Relaxed point defects in TiSi2 (Cmcm)

Each is one defect in a periodic cell, named by the atoms that it adds and removes. Nearby atoms may have rearranged, and its site needn't be the most stable one. Unless it was free, the lattice is the bulk crystal's, which may come from another functional.

Mn in place of one Ti atom (MnSi48Ti23, net moment 2.4 μB), relaxed in PBEsol:
72
Lattice="10.5434 0 0 -5.2717 6.6678 -7.1181 5.2717 6.6678 7.1181" pbc="T T T"
Si -3.536 5.878 -6.228
Si 0 5.863 -6.228
Si 3.536 5.878 -6.228
Ti -1.766 5.309 -4.453
Ti 1.766 5.309 -4.453
Si 3.572 7.51 -4.484
Si 6.971 7.51 -4.484
Ti 5.272 5.3 -4.445
Si 0 7.461 -4.448
Si -1.757 3.338 -2.673
Si 1.757 3.338 -2.673
Si 5.272 3.337 -2.669
Si 0 5.853 -2.672
Si 3.518 5.892 -2.679
Si 7.025 5.892 -2.679
Ti -1.763 8.024 -2.677
Ti 1.763 8.024 -2.677
Si 0 10.005 -2.669
Si 3.515 10.006 -2.666
Si 7.029 10.006 -2.666
Ti 5.272 8.034 -2.642
Si 1.7 0.842 -0.854
Si 8.844 0.842 -0.854
Si 0 3.295 -0.889
Si 3.516 3.318 -0.891
Si 7.028 3.318 -0.891
Ti 1.752 5.278 -0.886
Ti 5.272 5.298 -0.893
Ti 8.792 5.278 -0.886
Si 0 7.461 -0.896
Si 3.511 7.46 -0.881
Si 7.032 7.46 -0.881
Si 1.756 9.994 -0.888
Si 5.272 10.003 -0.891
Si 8.788 9.994 -0.888
Ti 0 11.968 -0.894
Ti 3.505 11.976 -0.886
Ti 7.038 11.976 -0.886
Ti 3.522 1.359 0.89
Ti 7.022 1.359 0.89
Mn 10.543 1.514 0.89
Si 1.753 3.317 0.89
Si 5.272 3.331 0.89
Si 8.791 3.317 0.89
Si 3.512 5.849 0.89
Si 7.032 5.849 0.89
Si 10.543 5.862 0.89
Ti 1.753 8.028 0.89
Ti 5.272 8.036 0.89
Ti 8.791 8.028 0.89
Si 3.509 10.011 0.89
Si 7.034 10.011 0.89
Si 10.543 10.004 0.89
Si 3.516 3.318 2.67
Si 7.028 3.318 2.67
Si 10.543 3.295 2.668
Ti 5.272 5.298 2.672
Ti 8.792 5.278 2.665
Ti 12.295 5.278 2.665
Si 3.511 7.46 2.661
Si 7.032 7.46 2.661
Si 10.543 7.461 2.676
Si 5.272 10.003 2.67
Si 8.788 9.994 2.667
Si 12.299 9.994 2.667
Ti 5.272 8.034 4.422
Si 3.518 5.892 4.458
Si 7.025 5.892 4.458
Si 10.543 5.853 4.452
Ti 8.781 8.024 4.456
Ti 12.306 8.024 4.456
Si 10.543 7.461 6.227
